Relaxed structures from a DFT study of TiCp(OMe)3 adsorbed on α-cristobalite SiO2(101) with 4.9 single silanols per nm²

They can include metastable forms and reference structures, such as a clean host or a free molecule. Learned potentials proposed many of the starting structures, and made any amorphous part.

A slab (C8H30O67Si32Ti), relaxed in r2SCAN+rVV10 with the first 40 atoms held:
138
Lattice="12.8567 0 0 -2.0524 12.6918 0 0 0 29" pbc="T T F"
H 7.08 2.814 5
H 3.353 5.987 5
H -0.375 9.16 5
H 8.755 12.333 5
H 1.73 0.184 5.474
H 10.859 3.357 5.474
H 7.132 6.53 5.474
H 3.405 9.703 5.474
O 5.86 1.102 6.332
O 2.133 4.275 6.332
O 11.262 7.448 6.332
O 7.535 10.621 6.332
Si 6.589 2.542 6.355
Si 2.862 5.715 6.355
Si -0.866 8.888 6.355
Si 8.264 12.061 6.355
Si 2.254 0.294 6.843
O 9.267 0.518 6.773
Si 11.383 3.467 6.843
O 5.539 3.691 6.773
Si 7.656 6.64 6.843
O 1.812 6.864 6.773
Si 3.929 9.813 6.843
O 10.941 10.037 6.773
O 0 2.816 6.898
O 9.129 5.989 6.898
O 5.402 9.162 6.898
O 1.675 12.335 6.898
Si 5.232 0.017 7.345
O 2.383 1.84 7.29
Si 1.505 3.19 7.345
O 11.512 5.013 7.29
Si 10.634 6.363 7.345
O 7.785 8.186 7.29
Si 6.907 9.536 7.345
O 4.058 11.358 7.29
O 7.806 2.577 7.414
O 4.078 5.75 7.414
O 0.351 8.923 7.414
O 9.48 12.096 7.414
Si 5.376 4.889 7.85
Si 1.651 8.066 7.849
Si 10.778 11.239 7.848
Si 9.107 1.719 7.851
O 10.408 2.677 7.862
O 6.678 5.846 7.864
O 2.953 9.021 7.866
O -0.773 12.191 7.864
O 5.268 0.653 8.825
O 1.553 3.843 8.818
O 10.646 7.001 8.829
O 6.893 10.158 8.836
O 8.944 1.137 9.347
O 5.168 4.285 9.333
O 1.459 7.493 9.349
O 10.569 10.673 9.345
O 0.137 2.142 10.211
Si 4.635 0.416 10.284
Si 0.893 3.571 10.256
O 9.185 5.374 10.276
Si 9.99 6.776 10.285
Si 6.275 9.951 10.314
O 1.804 11.687 10.282
O 5.464 8.548 10.351
O 3.6 1.616 10.607
O -0.15 4.757 10.592
O 9.006 7.999 10.644
O 5.276 11.17 10.674
Si 9.446 1.379 10.869
Si 5.68 4.496 10.855
Si 1.952 7.679 10.877
Si -1.75 10.867 10.858
O -0.282 10.218 11.017
O 10.917 0.758 11.113
O 7.143 3.854 11.061
O 3.414 7.043 11.116
O 9.571 2.952 11.208
O 5.814 6.066 11.192
O 2.073 9.234 11.301
O -1.608 12.428 11.255
O 5.797 0.461 11.401
Si 12.466 1.115 11.356
O 2.045 3.604 11.392
Si 8.668 4.283 11.363
O 11.174 6.755 11.393
Si 4.966 7.42 11.405
O 7.478 9.974 11.391
Si 1.244 10.625 11.365
Si 3.368 2.74 11.749
Si -0.369 5.881 11.733
O 8.4 0.635 11.841
O 4.632 3.744 11.839
O 0.901 6.885 11.827
Si 8.8 9.133 11.791
Si 5.082 12.325 11.804
O 10.089 10.108 11.855
O -0.163 1.819 12.813
O 1.435 11.322 12.82
O 8.764 4.892 12.864
O 5.262 7.882 12.925
H 0.748 1.795 13.139
O 3.016 2.017 13.168
H -0.443 4.226 13.237
H 9.636 5.136 13.191
O -0.65 5.167 13.171
H 3.427 1.161 13.334
O 8.636 8.487 13.267
O 4.949 11.723 13.293
H 7.806 8.024 13.423
H 4.675 8.484 13.434
H -0.481 8.396 13.465
H 4.247 11.095 13.507
H 2.604 6.296 13.602
H 1.363 10.698 13.574
H -0.837 10.025 14.067
C -0.357 9.075 14.313
O 1.018 9.296 14.573
C 2.557 6.447 14.67
O 3.951 9.404 14.693
H 5.932 9.977 14.783
H 0.372 6.442 15.057
H 4.696 6.63 15.23
H -0.854 8.654 15.189
C 1.375 6.528 15.444
C 3.661 6.616 15.537
Ti 2.439 8.663 15.539
C 5.124 9.693 15.459
H 5.436 8.819 16.041
H 4.924 10.523 16.142
C 1.746 6.768 16.782
C 3.164 6.824 16.84
O 2.41 9.643 17.047
H 1.072 6.917 17.612
H 3.755 7.022 17.721
C 2.385 9.711 18.439
H 3.29 10.205 18.805
H 1.517 10.288 18.77
H 2.331 8.711 18.886

A slab (C8H30O67Si32Ti), relaxed in r2SCAN+rVV10 with the first 40 atoms held:
138
Lattice="12.8567 0 0 -2.0524 12.6918 0 0 0 29" pbc="T T F"
H 7.08 2.814 5
H 3.353 5.987 5
H -0.375 9.16 5
H 8.755 12.333 5
H 1.73 0.184 5.474
H 10.859 3.357 5.474
H 7.132 6.53 5.474
H 3.405 9.703 5.474
O 5.86 1.102 6.332
O 2.133 4.275 6.332
O 11.262 7.448 6.332
O 7.535 10.621 6.332
Si 6.589 2.542 6.355
Si 2.862 5.715 6.355
Si -0.866 8.888 6.355
Si 8.264 12.061 6.355
Si 2.254 0.294 6.843
O 9.267 0.518 6.773
Si 11.383 3.467 6.843
O 5.539 3.691 6.773
Si 7.656 6.64 6.843
O 1.812 6.864 6.773
Si 3.929 9.813 6.843
O 10.941 10.037 6.773
O 0 2.816 6.898
O 9.129 5.989 6.898
O 5.402 9.162 6.898
O 1.675 12.335 6.898
Si 5.232 0.017 7.345
O 2.383 1.84 7.29
Si 1.505 3.19 7.345
O 11.512 5.013 7.29
Si 10.634 6.363 7.345
O 7.785 8.186 7.29
Si 6.907 9.536 7.345
O 4.058 11.358 7.29
O 7.806 2.577 7.414
O 4.078 5.75 7.414
O 0.351 8.923 7.414
O 9.48 12.096 7.414
Si 5.379 4.893 7.846
Si 10.772 11.236 7.846
Si 9.106 1.716 7.853
O 10.407 2.676 7.864
O 6.681 5.848 7.865
Si 1.651 8.067 7.854
O 2.955 9.017 7.864
O -0.776 12.185 7.867
O 5.252 0.626 8.838
O 1.559 3.816 8.834
O 10.673 6.997 8.827
O 6.913 10.207 8.813
O 8.928 1.133 9.345
O 5.196 4.318 9.344
O 10.499 10.646 9.323
O 1.465 7.505 9.362
O 0.199 2.075 10.238
O 9.303 5.245 10.219
O 5.478 8.548 10.211
O 1.736 11.641 10.249
Si 4.625 0.339 10.297
Si 0.938 3.514 10.288
Si 10.032 6.691 10.268
Si 6.256 9.988 10.269
O -0.111 4.693 10.648
O 8.972 7.848 10.639
O 3.642 1.578 10.66
O 5.279 11.17 10.705
Si 11.063 10.773 10.831
Si 9.448 1.268 10.871
Si 5.704 4.535 10.863
Si 1.946 7.688 10.897
O -0.331 10.106 10.898
O 10.948 0.704 11.052
O 7.178 3.925 11.098
O 3.431 7.089 11.121
O 5.819 6.107 11.229
Si 12.492 1.03 11.349
O 9.523 2.832 11.303
Si 4.978 7.48 11.314
O 2.046 9.237 11.348
Si 1.148 10.593 11.341
O -1.622 12.321 11.266
O 5.769 0.314 11.421
O 2.087 3.54 11.427
Si 8.736 4.234 11.357
O 11.2 6.712 11.389
O 7.46 9.906 11.358
Si 8.748 9.022 11.733
O 8.486 0.427 11.835
Si 3.432 2.71 11.794
O 4.681 3.748 11.835
Si -0.34 5.849 11.758
O 0.928 6.85 11.841
O 10.05 9.978 11.82
Si 5.049 12.249 11.999
O -0.165 1.699 12.828
O 8.943 4.937 12.822
O 5.206 8.168 12.796
H 4.793 10.022 12.836
O 1.118 11.294 12.79
H 6.48 2.305 12.954
H 9.855 4.928 13.145
H 6.134 8.188 13.083
O 4.804 10.958 13.108
H 0.728 1.617 13.188
O -0.687 5.154 13.195
O 8.36 8.335 13.169
O 3.158 2.07 13.259
H -0.327 4.272 13.336
H 8.699 7.445 13.317
H 1.691 10.938 13.507
O 6.825 0.392 13.637
H 3.769 1.41 13.626
C 6.918 1.795 13.813
H 7.967 2.09 13.903
H 3.235 8.399 14.299
H 1.504 8.732 14.51
H 6.369 2.082 14.71
O 2.722 10.368 14.677
C 2.507 8.99 14.863
Ti 3.986 11.719 14.878
O 4.688 0.279 15.117
H 6.903 10.744 15.083
H 0.961 11.94 15.744
H 2.909 1.027 15.798
C 6.12 11.024 15.771
H 2.58 8.728 15.924
C 3.567 0.169 15.961
H 8.453 0.529 15.962
H 5.04 9.111 16.09
C 5.849 12.333 16.228
C 5.133 10.166 16.295
H 3.863 0.156 17.017
C 4.698 12.281 17.049
C 4.251 10.942 17.087
H 6.271 0.434 17.52
H 3.366 10.582 17.59

A slab (C8H30O67Si32Ti), relaxed in r2SCAN+rVV10 with the first 40 atoms held:
138
Lattice="12.8567 0 0 -2.0524 12.6918 0 0 0 29" pbc="T T F"
H 7.08 2.814 5
H 3.353 5.987 5
H -0.375 9.16 5
H 8.755 12.333 5
H 1.73 0.184 5.474
H 10.859 3.357 5.474
H 7.132 6.53 5.474
H 3.405 9.703 5.474
O 5.86 1.102 6.332
O 2.133 4.275 6.332
O 11.262 7.448 6.332
O 7.535 10.621 6.332
Si 6.589 2.542 6.355
Si 2.862 5.715 6.355
Si -0.866 8.888 6.355
Si 8.264 12.061 6.355
Si 2.254 0.294 6.843
O 9.267 0.518 6.773
Si 11.383 3.467 6.843
O 5.539 3.691 6.773
Si 7.656 6.64 6.843
O 1.812 6.864 6.773
Si 3.929 9.813 6.843
O 10.941 10.037 6.773
O 0 2.816 6.898
O 9.129 5.989 6.898
O 5.402 9.162 6.898
O 1.675 12.335 6.898
Si 5.232 0.017 7.345
O 2.383 1.84 7.29
Si 1.505 3.19 7.345
O 11.512 5.013 7.29
Si 10.634 6.363 7.345
O 7.785 8.186 7.29
Si 6.907 9.536 7.345
O 4.058 11.358 7.29
O 7.806 2.577 7.414
O 4.078 5.75 7.414
O 0.351 8.923 7.414
O 9.48 12.096 7.414
Si 9.107 1.718 7.849
Si 1.643 8.064 7.846
Si 10.785 11.24 7.848
O 10.407 2.676 7.864
Si 5.377 4.892 7.855
O 6.68 5.846 7.864
O 2.953 9.011 7.867
O -0.774 12.2 7.862
O 5.269 0.667 8.818
O 1.548 3.84 8.819
O 10.646 6.994 8.831
O 6.918 10.136 8.851
O 8.933 1.121 9.34
O 1.361 7.49 9.327
O 10.633 10.667 9.348
O 5.185 4.321 9.355
O 0.075 2.176 10.205
O 1.831 11.632 10.22
Si 4.62 0.382 10.259
Si 0.876 3.582 10.254
O 9.201 5.38 10.308
Si 10.012 6.784 10.297
O 5.51 8.485 10.331
Si 6.296 9.899 10.326
O 3.567 1.557 10.606
O -0.14 4.781 10.604
O 9.038 8.016 10.651
O 5.296 11.122 10.679
Si 1.933 7.644 10.829
Si 9.425 1.356 10.863
Si 5.667 4.498 10.893
O 3.395 6.975 10.877
Si -1.721 10.902 10.869
O 10.894 0.736 11.128
O 7.143 3.882 11.109
O -0.256 10.279 11.133
O 9.546 2.927 11.199
O 2.098 9.197 11.246
O -1.597 12.474 11.225
Si 12.44 1.132 11.346
O 5.767 6.051 11.327
O 5.78 0.423 11.381
O 2.032 3.564 11.387
Si 8.681 4.281 11.381
O 11.198 6.776 11.397
Si 4.874 7.404 11.364
Si 1.305 10.598 11.36
O 7.463 9.914 11.452
Si 3.349 2.694 11.739
O 8.384 0.592 11.836
O 4.627 3.679 11.831
Si -0.355 5.897 11.758
O 0.931 6.876 11.844
Si 8.838 9.131 11.816
O 10.075 10.175 11.832
Si 5.056 12.284 11.787
O -0.197 1.817 12.815
O 4.757 8.019 12.846
O 1.568 11.275 12.824
O 8.831 4.85 12.894
H 0.718 1.803 13.132
H 2.492 11.263 13.119
O 2.999 1.974 13.163
H -0.438 4.234 13.246
H 9.71 5.135 13.171
O -0.676 5.166 13.177
O 4.704 11.685 13.248
H 3.359 1.089 13.294
O 8.807 8.488 13.289
H 7.846 11.981 13.445
H 5.489 7.961 13.492
H 7.975 8.224 13.727
H 5.41 11.241 13.76
H 7.005 5.902 14.094
H 8.885 10.932 14.427
C 7.959 11.512 14.424
H 2.859 8.961 14.454
O 6.848 10.671 14.665
O 6.643 7.815 14.753
C 6.668 6.415 14.996
H 8.009 12.298 15.184
H 5.67 6.058 15.264
C 3.105 9.43 15.411
H 2.691 10.442 15.434
O 4.494 9.484 15.547
H 7.365 6.178 15.805
Ti 6.241 9.352 15.77
H 2.662 8.846 16.224
H 8.677 7.89 16.936
H 8.82 10.554 16.931
C 7.917 8.563 17.302
C 7.991 9.967 17.293
C 6.641 8.194 17.799
C 6.76 10.475 17.781
H 6.266 7.186 17.9
H 6.491 11.518 17.859
C 5.936 9.376 18.113
H 4.922 9.432 18.477

A slab (C8H30O67Si32Ti), relaxed in r2SCAN+rVV10 with the first 40 atoms held:
138
Lattice="12.8567 0 0 -2.0524 12.6918 0 0 0 29" pbc="T T F"
H 7.08 2.814 5
H 3.353 5.987 5
H -0.375 9.16 5
H 8.755 12.333 5
H 1.73 0.184 5.474
H 10.859 3.357 5.474
H 7.132 6.53 5.474
H 3.405 9.703 5.474
O 5.86 1.102 6.332
O 2.133 4.275 6.332
O 11.262 7.448 6.332
O 7.535 10.621 6.332
Si 6.589 2.542 6.355
Si 2.862 5.715 6.355
Si -0.866 8.888 6.355
Si 8.264 12.061 6.355
Si 2.254 0.294 6.843
O 9.267 0.518 6.773
Si 11.383 3.467 6.843
O 5.539 3.691 6.773
Si 7.656 6.64 6.843
O 1.812 6.864 6.773
Si 3.929 9.813 6.843
O 10.941 10.037 6.773
O 0 2.816 6.898
O 9.129 5.989 6.898
O 5.402 9.162 6.898
O 1.675 12.335 6.898
Si 5.232 0.017 7.345
O 2.383 1.84 7.29
Si 1.505 3.19 7.345
O 11.512 5.013 7.29
Si 10.634 6.363 7.345
O 7.785 8.186 7.29
Si 6.907 9.536 7.345
O 4.058 11.358 7.29
O 7.806 2.577 7.414
O 4.078 5.75 7.414
O 0.351 8.923 7.414
O 9.48 12.096 7.414
Si 5.374 4.893 7.849
Si 1.652 8.066 7.849
Si 9.105 1.722 7.85
O 10.411 2.671 7.866
O 6.682 5.843 7.865
O 2.953 9.023 7.862
Si 10.775 11.236 7.854
O -0.775 12.188 7.865
O 5.26 0.626 8.844
O 1.513 3.813 8.833
O 10.69 6.986 8.831
O 6.964 10.177 8.821
O 5.148 4.331 9.346
O 1.476 7.489 9.345
O 10.544 10.659 9.346
O 8.888 1.178 9.356
O 9.266 5.272 10.213
O 5.534 8.456 10.189
Si 4.604 0.386 10.297
O 0.155 2.112 10.299
Si 0.901 3.552 10.303
Si 10.047 6.692 10.277
Si 6.299 9.88 10.251
O 1.721 11.69 10.282
O 9.001 7.88 10.612
O 5.26 11.068 10.586
O 3.639 1.622 10.657
O -0.135 4.736 10.667
Si 9.394 1.334 10.884
Si 5.69 4.51 10.859
Si 1.965 7.708 10.873
Si 11.05 10.819 10.876
O 10.862 0.694 11.048
O 7.161 3.862 10.988
O -0.34 10.171 11.033
O 3.443 7.095 11.1
Si 8.68 4.271 11.346
O 5.825 6.068 11.274
Si 4.99 7.448 11.344
O 2.071 9.273 11.255
O -1.696 12.37 11.306
O 5.761 0.316 11.435
Si 12.401 1.075 11.385
O 9.507 2.877 11.365
O 2.095 3.597 11.388
O 11.187 6.694 11.42
O 7.449 9.882 11.389
Si 1.174 10.615 11.37
Si 8.764 9.006 11.748
Si 5.06 12.174 11.748
O 8.349 0.525 11.823
Si 3.409 2.754 11.8
Si -0.308 5.888 11.801
O 0.927 6.926 11.82
O 10.022 10.017 11.843
O 4.697 3.73 11.862
O -0.278 1.768 12.839
O 8.788 5.032 12.777
O 5.2 8.179 12.792
O 1.218 11.231 12.867
H 6.11 8.177 13.122
H 1.91 11.85 13.113
H 8.684 7.334 13.21
O 8.426 8.265 13.163
H 4.831 10.473 13.172
O 4.928 11.434 13.19
O 3.215 2.084 13.261
O -0.383 5.274 13.29
H 11.868 1.608 13.495
H 2.304 1.889 13.507
H 7.339 2.281 13.486
H 11.903 4.519 13.477
H 9.331 4.599 13.483
H 7.602 12.048 13.689
H 9.374 12.08 13.812
C 8.443 12.388 14.296
O 10.476 1.108 14.422
C 7.476 2.251 14.557
O 10.247 4.025 14.746
H 10.8 5.997 14.939
H 7.719 0.079 14.955
H 7.387 4.397 15.116
C 7.679 1.087 15.337
H 8.398 11.915 15.282
C 7.494 3.367 15.423
Ti 9.672 2.382 15.468
C 10.394 5.192 15.552
H 9.427 5.503 15.962
H 11.082 4.993 16.377
C 7.844 1.487 16.677
C 7.734 2.901 16.732
O 10.621 2.346 16.994
H 8.049 0.835 17.513
H 7.844 3.514 17.614
C 10.665 2.219 18.382
H 11.12 1.263 18.659
H 9.661 2.268 18.82
H 11.269 3.025 18.809

The free adsorbate (C8H14O3Ti), relaxed in r2SCAN+rVV10:
26
C8H14O3Ti
Ti -0.057 0.376 -0.242
C -0.232 -1.803 -1.182
C -1.178 -1.748 -0.129
C -0.475 -1.589 1.079
C 0.91 -1.547 0.781
C 1.057 -1.697 -0.615
H -0.455 -1.884 -2.235
H -2.251 -1.773 -0.239
H -0.916 -1.474 2.057
H 1.709 -1.402 1.492
H 1.985 -1.669 -1.162
C 2.731 1.307 -0.577
O 1.417 1.129 -1.012
H 3.273 0.352 -0.526
H 2.761 1.769 0.417
H 3.263 1.96 -1.277
C -2.554 0.688 -2.021
O -1.422 0.973 -1.266
H -2.59 -0.369 -2.315
H -2.554 1.294 -2.933
H -3.464 0.919 -1.456
C -0.193 1.231 2.717
O -0.161 1.284 1.327
H -1.219 1.103 3.08
H 0.416 0.405 3.106
H 0.2 2.165 3.132
